Relaxed structures from a DFT study of Rh(EtCp)(cod) adsorbed on Rh(111) precovered with 1.3 (EtCp) per nm²

They can include metastable forms and reference structures, such as a clean host or a free molecule. Learned potentials proposed many of the starting structures, and made any amorphous part.

A slab (C29H39Rh101), relaxed in rev-vdW-DF2 with the first 50 atoms held:
169
Lattice="13.4753 0 0 -6.7377 11.67 0 0 0 32.5" pbc="T T F"
Rh 0 1.556 6
Rh 2.695 1.556 6
Rh 5.39 1.556 6
Rh 8.085 1.556 6
Rh 10.78 1.556 6
Rh -1.347 3.89 6
Rh 1.348 3.89 6
Rh 4.043 3.89 6
Rh 6.738 3.89 6
Rh 9.433 3.89 6
Rh -2.695 6.224 6
Rh 0 6.224 6
Rh 2.695 6.224 6
Rh 5.39 6.224 6
Rh 8.085 6.224 6
Rh -4.043 8.558 6
Rh -1.347 8.558 6
Rh 1.348 8.558 6
Rh 4.043 8.558 6
Rh 6.738 8.558 6
Rh -5.39 10.892 6
Rh -2.695 10.892 6
Rh 0 10.892 6
Rh 2.695 10.892 6
Rh 5.39 10.892 6
Rh 1.348 0.778 8.2
Rh 4.043 0.778 8.2
Rh 6.738 0.778 8.2
Rh 9.433 0.778 8.2
Rh 12.128 0.778 8.2
Rh 0 3.112 8.2
Rh 2.695 3.112 8.2
Rh 5.39 3.112 8.2
Rh 8.085 3.112 8.2
Rh 10.78 3.112 8.2
Rh -1.347 5.446 8.2
Rh 1.348 5.446 8.2
Rh 4.043 5.446 8.2
Rh 6.738 5.446 8.2
Rh 9.433 5.446 8.2
Rh -2.695 7.78 8.2
Rh 0 7.78 8.2
Rh 2.695 7.78 8.2
Rh 5.39 7.78 8.2
Rh 8.085 7.78 8.2
Rh -4.043 10.114 8.2
Rh -1.347 10.114 8.2
Rh 1.348 10.114 8.2
Rh 4.043 10.114 8.2
Rh 6.738 10.114 8.2
Rh 2.685 0.009 10.377
Rh 5.386 0.013 10.362
Rh -1.343 2.336 10.351
Rh 1.358 2.326 10.372
Rh 4.038 2.336 10.376
Rh 6.723 2.331 10.363
Rh 9.435 2.331 10.354
Rh -2.696 4.696 10.383
Rh 0.007 4.671 10.366
Rh 2.709 4.662 10.377
Rh 5.374 4.67 10.377
Rh 8.075 4.666 10.351
Rh -4.034 7.001 10.359
Rh -1.346 7.007 10.374
Rh 1.347 6.995 10.364
Rh 4.04 7.014 10.379
Rh 6.736 7.009 10.365
Rh -2.683 9.338 10.37
Rh -0.004 9.335 10.368
Rh 2.706 9.322 10.372
Rh 5.389 9.335 10.373
Rh 8.085 9.331 10.367
Rh 1.353 11.664 10.352
Rh 4.064 11.654 10.375
Rh 6.727 11.662 10.372
Rh 8.087 1.549 12.518
Rh -0.02 1.558 12.517
Rh 10.773 1.562 12.513
Rh -1.356 3.859 12.511
Rh 1.323 3.901 12.51
Rh 6.758 3.904 12.511
Rh 9.41 3.872 12.519
Rh 2.685 6.227 12.519
Rh 5.388 6.206 12.513
Rh 8.083 6.208 12.51
Rh -4.066 8.555 12.501
Rh 1.36 8.564 12.504
Rh -5.382 10.896 12.511
Rh -2.703 10.887 12.501
Rh 0.005 10.909 12.513
Rh 2.668 10.906 12.503
Rh 5.403 1.542 12.624
Rh 0 6.212 12.598
Rh 6.745 8.536 12.587
Rh -1.355 8.577 12.638
Rh 2.677 1.547 12.698
Rh 4.053 3.897 12.711
Rh -2.701 6.185 12.737
Rh 4.026 8.559 12.718
Rh 5.396 10.907 12.738
C 6.272 8.733 14.625
C 3.51 1.241 14.675
C 4.908 1.764 14.682
C 2.577 2.335 14.722
C 4.751 3.244 14.706
C 3.356 3.59 14.735
C -0.511 6.548 14.657
C -0.607 8.03 14.748
C 4.878 8.237 14.696
C -2.025 8.424 14.723
C 3.989 9.366 14.75
C 6.18 10.202 14.705
H -1.698 3.883 14.816
C -1.901 6.022 14.801
C 4.801 10.612 14.811
H 7.797 1.677 14.865
H 9.284 4.307 14.89
C -2.785 7.184 14.942
H 0.248 8.699 14.872
H 10.276 0.68 15.032
H -2.417 9.415 14.957
H 3.289 0.244 15.069
H -0.808 1.522 15.143
H 1.565 2.272 15.125
H 5.543 3.9 15.074
H 2.956 4.521 15.145
H 4.633 7.243 15.075
H 7.018 10.81 15.052
H 0.314 6.023 15.159
H -3.851 7.149 15.166
H 7.068 8.207 15.166
H 2.98 9.333 15.169
H 5.952 0.014 15.351
C -2.122 4.679 15.472
C 11.054 0.138 15.605
C 5.855 1.073 15.659
C 7.239 1.686 15.824
C 9.908 4.341 15.807
C 12.154 1.106 16.03
H 7.191 2.732 16.164
H 9.839 3.355 16.289
H -1.505 4.651 16.392
H 9.458 5.087 16.483
H 3.805 11.416 16.508
H 5.351 1.063 16.65
H 7.832 1.117 16.557
H 11.733 1.947 16.598
H 12.905 0.612 16.666
Rh -1.471 7.616 16.771
H 0.023 9.779 17.173
H 1.14 7.658 17.369
H -3.954 7.877 17.738
C -0.397 9.065 17.893
C 0.258 7.813 18.005
C -2.97 7.987 18.213
H -3.217 10.096 18.212
H -2.778 5.85 18.306
C -2.283 6.793 18.565
H 0.568 5.909 18.89
C -2.736 9.339 18.854
C -1.238 9.685 19
H -1.117 10.778 18.974
C 0.171 6.889 19.2
C -1.275 6.707 19.703
H -3.245 9.401 19.835
H 0.83 7.24 20.018
H -0.858 9.359 19.98
H -1.367 5.727 20.195
H -1.516 7.454 20.474

A slab (C29H39Rh101), relaxed in rev-vdW-DF2 with the first 50 atoms held:
169
Lattice="13.4753 0 0 -6.7377 11.67 0 0 0 32.5" pbc="T T F"
Rh 0 1.556 6
Rh 2.695 1.556 6
Rh 5.39 1.556 6
Rh 8.085 1.556 6
Rh 10.78 1.556 6
Rh -1.347 3.89 6
Rh 1.348 3.89 6
Rh 4.043 3.89 6
Rh 6.738 3.89 6
Rh 9.433 3.89 6
Rh -2.695 6.224 6
Rh 0 6.224 6
Rh 2.695 6.224 6
Rh 5.39 6.224 6
Rh 8.085 6.224 6
Rh -4.043 8.558 6
Rh -1.347 8.558 6
Rh 1.348 8.558 6
Rh 4.043 8.558 6
Rh 6.738 8.558 6
Rh -5.39 10.892 6
Rh -2.695 10.892 6
Rh 0 10.892 6
Rh 2.695 10.892 6
Rh 5.39 10.892 6
Rh 1.348 0.778 8.2
Rh 4.043 0.778 8.2
Rh 6.738 0.778 8.2
Rh 9.433 0.778 8.2
Rh 12.128 0.778 8.2
Rh 0 3.112 8.2
Rh 2.695 3.112 8.2
Rh 5.39 3.112 8.2
Rh 8.085 3.112 8.2
Rh 10.78 3.112 8.2
Rh -1.347 5.446 8.2
Rh 1.348 5.446 8.2
Rh 4.043 5.446 8.2
Rh 6.738 5.446 8.2
Rh 9.433 5.446 8.2
Rh -2.695 7.78 8.2
Rh 0 7.78 8.2
Rh 2.695 7.78 8.2
Rh 5.39 7.78 8.2
Rh 8.085 7.78 8.2
Rh -4.043 10.114 8.2
Rh -1.347 10.114 8.2
Rh 1.348 10.114 8.2
Rh 4.043 10.114 8.2
Rh 6.738 10.114 8.2
Rh 6.742 2.334 10.348
Rh 10.785 0.004 10.365
Rh -1.351 2.347 10.373
Rh 1.341 2.332 10.353
Rh 4.048 2.328 10.358
Rh 9.432 2.347 10.38
Rh -2.695 4.666 10.373
Rh -0.015 4.66 10.375
Rh 2.694 4.673 10.353
Rh 5.393 4.68 10.358
Rh 8.1 4.664 10.375
Rh -4.037 6.995 10.365
Rh -1.357 6.997 10.366
Rh 1.34 7 10.352
Rh 4.045 7.027 10.38
Rh 6.743 7.013 10.382
Rh -2.698 9.332 10.35
Rh 0.005 9.346 10.377
Rh 2.708 9.329 10.368
Rh 5.391 9.334 10.376
Rh 8.069 9.325 10.381
Rh -4.047 11.66 10.361
Rh -1.334 11.662 10.369
Rh 1.351 11.663 10.376
Rh 6.726 11.666 10.368
Rh 10.78 1.533 12.507
Rh 0.018 1.559 12.52
Rh 2.691 1.561 12.524
Rh 5.378 1.57 12.534
Rh 8.078 1.563 12.507
Rh 1.366 3.881 12.524
Rh 4.04 3.892 12.526
Rh 6.721 3.884 12.52
Rh 0.027 6.235 12.513
Rh 2.685 6.208 12.517
Rh 5.384 6.188 12.511
Rh 8.071 6.229 12.511
Rh 1.346 8.541 12.512
Rh -4.035 8.556 12.519
Rh -1.355 8.551 12.514
Rh -5.367 10.908 12.515
Rh -2.711 10.886 12.524
Rh 2.681 10.892 12.501
Rh -2.692 6.241 12.607
Rh 5.395 10.91 12.597
Rh -1.328 3.891 12.695
Rh 9.415 3.886 12.706
Rh 6.739 8.547 12.714
Rh 4.019 8.55 12.747
Rh -0.019 10.899 12.706
C 5.437 10.384 14.633
C -1.95 3.448 14.73
C 10.047 3.447 14.732
C -1.512 4.817 14.684
C 9.607 4.816 14.688
C -2.691 5.724 14.66
C 6.069 8.1 14.748
C 6.579 9.444 14.697
C 4.224 9.549 14.721
C 7.021 0.01 14.813
H 2.943 1.354 14.781
C 4.583 8.156 14.818
H 8.106 0.077 14.915
C -0.478 10.442 14.864
H 1.789 7.627 15.021
H -0.043 9.451 15.005
H -1.361 2.624 15.137
H -0.541 5.157 15.055
H 8.638 5.153 15.067
H 3.862 6.144 15.089
H 7.56 9.745 15.069
H 3.275 9.95 15.084
C 6.117 1.088 15.233
H 9.466 2.622 15.15
H 6.618 7.251 15.162
H 5.483 11.339 15.17
H 6.397 2.14 15.289
H -3.568 7.578 15.305
H -1.8 7.565 15.311
C -1.818 10.797 15.339
C 4.801 0.556 15.448
H 4.286 3.342 15.468
H -2.638 10.089 15.461
C -2.689 6.953 15.552
C 3.823 7.116 15.616
C 3.544 1.315 15.73
C 2.374 7.468 15.947
C 3.754 2.741 16.225
H 2.922 0.734 16.433
H 2.786 3.232 16.405
H 1.897 6.647 16.504
H 4.383 6.968 16.562
H 2.303 8.381 16.561
C -2.695 6.597 17.046
Rh -0.558 11.442 17.042
H 4.336 2.759 17.161
H -1.806 6.007 17.317
H 9.891 6.004 17.309
H 8.558 0.949 17.46
H -2.699 7.506 17.668
H -0.534 8.876 17.818
C 7.888 0.413 18.145
H 6.62 2.142 18.224
H -2.565 10.105 18.212
H 2.492 10.437 18.154
C -0.443 9.799 18.404
C 6.749 1.122 18.604
C -1.641 10.534 18.619
C 1.793 10.913 18.861
C 0.766 9.863 19.328
H 1.248 8.873 19.362
H 3.966 0.422 19.513
H 2.412 11.262 19.711
C -1.861 11.517 19.749
C 6.054 0.826 19.925
H 5.683 1.766 20.359
H 0.437 10.072 20.358
H 6.785 0.428 20.646
H -2.073 10.984 20.697

A slab (C29H39Rh101), relaxed in rev-vdW-DF2 with the first 50 atoms held:
169
Lattice="13.4753 0 0 -6.7377 11.67 0 0 0 32.5" pbc="T T F"
Rh 0 1.556 6
Rh 2.695 1.556 6
Rh 5.39 1.556 6
Rh 8.085 1.556 6
Rh 10.78 1.556 6
Rh -1.347 3.89 6
Rh 1.348 3.89 6
Rh 4.043 3.89 6
Rh 6.738 3.89 6
Rh 9.433 3.89 6
Rh -2.695 6.224 6
Rh 0 6.224 6
Rh 2.695 6.224 6
Rh 5.39 6.224 6
Rh 8.085 6.224 6
Rh -4.043 8.558 6
Rh -1.347 8.558 6
Rh 1.348 8.558 6
Rh 4.043 8.558 6
Rh 6.738 8.558 6
Rh -5.39 10.892 6
Rh -2.695 10.892 6
Rh 0 10.892 6
Rh 2.695 10.892 6
Rh 5.39 10.892 6
Rh 1.348 0.778 8.2
Rh 4.043 0.778 8.2
Rh 6.738 0.778 8.2
Rh 9.433 0.778 8.2
Rh 12.128 0.778 8.2
Rh 0 3.112 8.2
Rh 2.695 3.112 8.2
Rh 5.39 3.112 8.2
Rh 8.085 3.112 8.2
Rh 10.78 3.112 8.2
Rh -1.347 5.446 8.2
Rh 1.348 5.446 8.2
Rh 4.043 5.446 8.2
Rh 6.738 5.446 8.2
Rh 9.433 5.446 8.2
Rh -2.695 7.78 8.2
Rh 0 7.78 8.2
Rh 2.695 7.78 8.2
Rh 5.39 7.78 8.2
Rh 8.085 7.78 8.2
Rh -4.043 10.114 8.2
Rh -1.347 10.114 8.2
Rh 1.348 10.114 8.2
Rh 4.043 10.114 8.2
Rh 6.738 10.114 8.2
Rh -0.005 0.007 10.363
Rh 5.396 0.005 10.368
Rh 10.782 0.021 10.385
Rh 1.335 2.332 10.361
Rh 4.052 2.332 10.37
Rh 6.742 2.346 10.363
Rh 9.438 2.323 10.386
Rh 12.123 2.334 10.378
Rh -2.687 4.657 10.368
Rh -0.015 4.662 10.372
Rh 2.688 4.663 10.35
Rh 5.391 4.686 10.37
Rh 8.093 4.675 10.376
Rh -1.351 7 10.35
Rh 1.349 7.002 10.353
Rh 4.064 6.992 10.375
Rh 6.74 6.998 10.38
Rh 9.421 6.989 10.376
Rh -2.704 9.332 10.355
Rh 2.705 9.336 10.354
Rh 5.4 9.336 10.367
Rh 8.076 9.33 10.366
Rh 0.001 9.358 10.384
Rh -4.046 11.666 10.35
Rh 1.348 11.669 10.356
Rh 2.687 1.553 12.509
Rh 8.094 1.555 12.52
Rh 1.37 3.91 12.508
Rh 4.022 3.898 12.52
Rh 6.731 3.882 12.499
Rh 9.426 3.892 12.505
Rh -2.676 6.236 12.514
Rh 0.002 6.248 12.523
Rh 2.679 6.22 12.519
Rh -1.353 8.546 12.523
Rh -4.018 8.572 12.515
Rh 1.347 8.55 12.521
Rh 4.015 8.563 12.508
Rh -5.389 10.892 12.52
Rh -2.716 10.875 12.513
Rh 2.687 10.87 12.513
Rh 5.393 10.868 12.509
Rh 0.013 1.546 12.6
Rh 5.36 1.577 12.573
Rh 6.736 8.57 12.617
Rh -0.021 10.879 12.649
Rh -1.335 3.91 12.686
Rh 8.104 6.22 12.688
Rh 10.783 1.534 12.772
Rh 5.371 6.226 12.757
C -0.451 1.876 14.632
C 6.773 7.973 14.644
C 6.914 0.649 14.712
H 2.651 0.98 14.731
H 7.948 1.015 14.727
C -0.609 3.347 14.671
C -2.01 3.664 14.731
C 7.531 5.724 14.724
C 7.963 7.096 14.68
C 11.658 1.3 14.78
C 10.716 2.392 14.778
C 6.054 5.719 14.768
C 5.587 7.082 14.781
H 2.855 10.911 14.844
H 2.924 6.044 14.923
H 3.896 8.406 14.898
C -0.215 10.935 14.896
C 5.748 1.489 14.979
H 5.769 2.577 15.021
H 0.185 4.013 15.017
H 8.935 7.446 15.036
H 5.345 10.876 14.99
H -2.417 4.598 15.122
H 8.127 4.896 15.115
H 0.482 10.123 15.113
H 0.366 1.41 15.197
H 9.716 2.344 15.214
H 5.489 4.884 15.188
H 6.791 8.914 15.211
C 4.648 0.647 15.378
H 3.457 3.235 15.37
C -1.584 10.973 15.415
C 4.357 7.587 15.496
C 4.775 11.665 15.529
H -2.182 10.087 15.632
C 3.251 1.092 15.672
C 3.297 6.55 15.837
C 3.36 11.184 15.796
C 3.135 2.534 16.159
H 9.488 0.281 16.294
H 2.431 7.025 16.323
H 2.794 0.386 16.387
H 2.09 2.781 16.398
H 4.708 8.075 16.429
H 3.36 10.286 16.433
H 12.042 0.13 16.495
H 3.688 5.773 16.513
Rh 6.179 0.458 16.991
H 3.747 2.705 17.058
H 8.347 2.033 17.373
H 6.194 3.04 17.71
C 7.676 1.534 18.086
H -0.274 9.782 18.244
H -2.478 10.75 18.244
C 6.412 2.139 18.296
H 9.228 0.168 18.584
C -0.362 10.799 18.645
C -1.662 11.378 18.624
C 8.373 0.64 19.091
H 3.659 1.206 19.134
C 4.617 0.832 19.53
C 5.625 1.997 19.591
C 0.713 11.205 19.645
H 5.086 2.935 19.792
H 8.802 1.241 19.917
H 1.317 10.323 19.904
H 6.323 1.863 20.432
H 4.398 0.449 20.546
H 0.237 11.53 20.584

A slab (C29H39Rh101), relaxed in rev-vdW-DF2 with the first 50 atoms held:
169
Lattice="13.4753 0 0 -6.7377 11.67 0 0 0 32.5" pbc="T T F"
Rh 0 1.556 6
Rh 2.695 1.556 6
Rh 5.39 1.556 6
Rh 8.085 1.556 6
Rh 10.78 1.556 6
Rh -1.347 3.89 6
Rh 1.348 3.89 6
Rh 4.043 3.89 6
Rh 6.738 3.89 6
Rh 9.433 3.89 6
Rh -2.695 6.224 6
Rh 0 6.224 6
Rh 2.695 6.224 6
Rh 5.39 6.224 6
Rh 8.085 6.224 6
Rh -4.043 8.558 6
Rh -1.347 8.558 6
Rh 1.348 8.558 6
Rh 4.043 8.558 6
Rh 6.738 8.558 6
Rh -5.39 10.892 6
Rh -2.695 10.892 6
Rh 0 10.892 6
Rh 2.695 10.892 6
Rh 5.39 10.892 6
Rh 1.348 0.778 8.2
Rh 4.043 0.778 8.2
Rh 6.738 0.778 8.2
Rh 9.433 0.778 8.2
Rh 12.128 0.778 8.2
Rh 0 3.112 8.2
Rh 2.695 3.112 8.2
Rh 5.39 3.112 8.2
Rh 8.085 3.112 8.2
Rh 10.78 3.112 8.2
Rh -1.347 5.446 8.2
Rh 1.348 5.446 8.2
Rh 4.043 5.446 8.2
Rh 6.738 5.446 8.2
Rh 9.433 5.446 8.2
Rh -2.695 7.78 8.2
Rh 0 7.78 8.2
Rh 2.695 7.78 8.2
Rh 5.39 7.78 8.2
Rh 8.085 7.78 8.2
Rh -4.043 10.114 8.2
Rh -1.347 10.114 8.2
Rh 1.348 10.114 8.2
Rh 4.043 10.114 8.2
Rh 6.738 10.114 8.2
Rh -2.694 9.336 10.349
Rh -0.007 0.015 10.376
Rh 2.698 0.001 10.358
Rh 10.778 0.01 10.373
Rh 1.335 2.335 10.373
Rh 4.043 2.345 10.361
Rh 6.741 2.334 10.351
Rh 9.45 2.317 10.379
Rh 12.128 2.332 10.377
Rh -2.685 4.657 10.366
Rh -0.005 4.66 10.363
Rh 2.685 4.682 10.381
Rh 5.384 4.683 10.367
Rh 8.089 4.664 10.352
Rh -1.339 7.003 10.358
Rh 1.367 6.989 10.383
Rh 4.042 7.001 10.378
Rh 6.726 6.998 10.37
Rh 9.433 6.997 10.353
Rh 0.011 9.337 10.371
Rh 2.705 9.332 10.362
Rh 5.381 9.342 10.372
Rh 8.074 9.336 10.356
Rh -1.34 11.664 10.367
Rh 1.337 11.656 10.382
Rh 2.699 1.552 12.516
Rh 5.39 1.576 12.527
Rh 8.075 1.561 12.51
Rh 1.359 3.901 12.514
Rh 4.043 3.866 12.51
Rh 6.75 3.885 12.511
Rh 9.409 3.908 12.507
Rh -2.696 6.233 12.526
Rh -0.012 6.219 12.524
Rh 8.102 6.219 12.516
Rh -4.047 8.55 12.522
Rh -1.361 8.534 12.505
Rh 1.338 8.567 12.503
Rh 6.77 8.574 12.513
Rh -5.38 10.879 12.517
Rh -2.723 10.889 12.536
Rh 2.688 10.885 12.516
Rh 5.384 10.871 12.514
Rh -1.364 3.903 12.616
Rh 4.037 8.573 12.618
Rh 0.017 1.555 12.688
Rh 10.76 1.555 12.733
Rh 5.418 6.223 12.668
Rh -0.03 10.898 12.697
Rh 2.683 6.229 12.767
C -1.377 3.301 14.649
C 4.095 7.973 14.643
C 11.459 1.021 14.74
C -0.541 1.078 14.723
C -0.16 2.465 14.689
C 4.91 5.745 14.709
C 5.306 7.126 14.666
H 3.047 1.683 14.763
C 10.943 2.368 14.753
C 3.435 5.699 14.758
C 2.935 7.05 14.791
C -0.806 10.247 14.782
H 0.217 6.128 14.854
H -0.51 9.2 14.862
C 0.089 11.386 14.889
H 0.8 2.847 15.043
H 9.293 3.721 15.048
H 6.276 7.497 15.005
H 10.918 0.162 15.147
H 0.08 0.269 15.115
H 5.535 4.934 15.086
H 1.324 8.419 15.081
H 1.166 11.318 15.05
H -1.404 4.246 15.206
H 2.9 4.843 15.169
H 4.091 8.913 15.213
H -3.022 10.081 15.238
C -2.132 10.71 15.192
H 8.893 2.013 15.266
C 4.642 0.454 15.448
C 6.019 0.848 15.358
H 6.404 1.857 15.501
C 9.675 2.766 15.465
C 1.735 7.516 15.577
C 3.446 1.301 15.742
C 0.636 6.492 15.816
H 2.648 0.657 16.151
H 4.467 3.163 16.234
H 1.01 5.615 16.368
H -0.193 6.929 16.392
H 2.117 7.873 16.556
C 3.712 2.487 16.663
H 2.792 3.07 16.823
C 9.892 2.915 16.979
Rh -0.923 11.075 17.04
H 10.631 3.7 17.199
H 10.258 1.974 17.418
H 8.952 3.185 17.482
H 4.077 2.147 17.644
H 8.277 0.24 17.69
H -1.287 8.485 17.671
H -3.162 9.947 17.986
C -1.118 9.36 18.31
H 1.884 9.633 18.306
C 0.758 11.432 18.296
H 6.458 1.637 18.39
C -2.226 10.232 18.482
C 6.423 0.59 18.714
C 1.195 10.158 18.988
H 0.37 8.182 19.328
C 0.014 9.224 19.319
H 3.51 0.197 19.395
C -2.409 11.175 19.653
H 1.784 10.387 19.898
C 5.597 0.322 19.965
H -0.365 9.421 20.334
H 5.31 1.281 20.422
H -2.749 10.622 20.551
H -0.52 11.476 20.713

A slab (C29H39Rh101), relaxed in rev-vdW-DF2 with the first 50 atoms held:
169
Lattice="13.4753 0 0 -6.7377 11.67 0 0 0 32.5" pbc="T T F"
Rh 0 1.556 6
Rh 2.695 1.556 6
Rh 5.39 1.556 6
Rh 8.085 1.556 6
Rh 10.78 1.556 6
Rh -1.347 3.89 6
Rh 1.348 3.89 6
Rh 4.043 3.89 6
Rh 6.738 3.89 6
Rh 9.433 3.89 6
Rh -2.695 6.224 6
Rh 0 6.224 6
Rh 2.695 6.224 6
Rh 5.39 6.224 6
Rh 8.085 6.224 6
Rh -4.043 8.558 6
Rh -1.347 8.558 6
Rh 1.348 8.558 6
Rh 4.043 8.558 6
Rh 6.738 8.558 6
Rh -5.39 10.892 6
Rh -2.695 10.892 6
Rh 0 10.892 6
Rh 2.695 10.892 6
Rh 5.39 10.892 6
Rh 1.348 0.778 8.2
Rh 4.043 0.778 8.2
Rh 6.738 0.778 8.2
Rh 9.433 0.778 8.2
Rh 12.128 0.778 8.2
Rh 0 3.112 8.2
Rh 2.695 3.112 8.2
Rh 5.39 3.112 8.2
Rh 8.085 3.112 8.2
Rh 10.78 3.112 8.2
Rh -1.347 5.446 8.2
Rh 1.348 5.446 8.2
Rh 4.043 5.446 8.2
Rh 6.738 5.446 8.2
Rh 9.433 5.446 8.2
Rh -2.695 7.78 8.2
Rh 0 7.78 8.2
Rh 2.695 7.78 8.2
Rh 5.39 7.78 8.2
Rh 8.085 7.78 8.2
Rh -4.043 10.114 8.2
Rh -1.347 10.114 8.2
Rh 1.348 10.114 8.2
Rh 4.043 10.114 8.2
Rh 6.738 10.114 8.2
Rh 5.39 0.006 10.354
Rh 8.092 0.011 10.358
Rh 13.474 -0.001 10.378
Rh -1.344 2.326 10.366
Rh 1.339 2.326 10.367
Rh 4.035 2.331 10.357
Rh 9.437 2.341 10.371
Rh 6.74 2.355 10.38
Rh -0.004 4.661 10.357
Rh 2.699 4.663 10.36
Rh 5.407 4.661 10.374
Rh 8.083 4.67 10.377
Rh 10.771 4.661 10.368
Rh -1.357 6.994 10.357
Rh 1.349 6.999 10.354
Rh 4.056 7 10.364
Rh 6.75 7.005 10.379
Rh 9.418 6.998 10.375
Rh -5.395 9.347 10.371
Rh -2.702 9.335 10.35
Rh -0.001 9.336 10.351
Rh 2.699 9.337 10.35
Rh 5.395 9.349 10.378
Rh -4.055 11.665 10.373
Rh 4.061 11.663 10.382
Rh 5.377 1.546 12.527
Rh 8.074 1.519 12.514
Rh 2.719 1.575 12.515
Rh 10.761 1.566 12.512
Rh -1.337 3.9 12.524
Rh 1.35 3.904 12.531
Rh 4.03 3.885 12.524
Rh -2.663 6.244 12.514
Rh 0.006 6.226 12.526
Rh 2.69 6.223 12.529
Rh 5.357 6.233 12.515
Rh 4.019 8.546 12.523
Rh 6.731 8.548 12.509
Rh -4.022 8.567 12.516
Rh -1.335 8.559 12.518
Rh 1.342 8.551 12.524
Rh -2.677 10.886 12.523
Rh -0.003 10.879 12.523
Rh 2.677 10.867 12.524
Rh -0.012 1.577 12.606
Rh 9.443 3.883 12.598
Rh 6.733 3.873 12.745
Rh 8.091 6.242 12.686
Rh -5.374 10.896 12.669
Rh 5.365 10.891 12.743
C -0.022 0.989 14.636
C 8.969 4.198 14.63
C 1.192 0.15 14.66
C 8.806 5.665 14.673
C 7.403 5.977 14.725
C -5.93 10.434 14.702
C 6.069 10.383 14.748
C 12.295 0.061 14.774
C 7.605 3.618 14.769
C 6.658 4.702 14.767
H 10.58 1.35 14.94
H 7.929 1.49 14.861
H 5.403 1.753 14.913
H 2.888 10.654 14.904
H 2.153 0.527 15.016
H 9.598 6.321 15.037
H -3.25 8.423 15.004
H 6.985 6.904 15.124
H -5.311 9.643 15.122
H -2.955 10.68 15.149
H -0.036 1.937 15.19
H 9.795 3.741 15.191
H 5.648 4.638 15.176
H 5.534 9.52 15.153
C 11.058 0.521 15.51
C 7.445 2.292 15.467
H -1.328 10.246 15.643
C 6.03 1.871 15.822
C 3.29 11.118 15.829
C -2.83 8.69 15.997
C -2.391 10.163 15.95
H -1.961 8.02 16.125
H 6.038 0.905 16.344
H 8.053 2.348 16.394
H 3.72 10.309 16.439
H 2.439 11.542 16.381
H 11.407 0.985 16.456
H 5.533 2.609 16.472
H 8.644 8.042 16.722
H 1.72 1.559 17.092
C -3.865 8.418 17.084
H 3.925 0.29 17.168
H 6.684 11.009 17.186
C -2.638 10.882 17.261
H -0.721 9.009 17.624
H -0.503 2.274 18.047
H 0.676 3.609 18.074
C -6.284 10.932 18.143
C 1.575 1.62 18.182
C -3.515 8.04 18.416
Rh -4.203 10.038 18.407
C 0.446 2.616 18.487
C -2.109 10.413 18.5
H 2.522 1.994 18.604
H -1.617 6.992 18.552
C -1.248 9.156 18.581
C 1.289 0.254 18.732
H -4.236 7.407 18.948
C -2.094 7.92 18.929
H 6.61 8.88 18.864
C 7.165 9.803 19.027
H -0.463 9.294 19.339
H -1.923 11.161 19.279
H 0.292 2.72 19.571
H -2.144 7.816 20.024
C -5.029 11.43 20.023
C -5.576 10.141 20.219
H 2.347 0.3 20.719
H -5.441 9.508 21.092
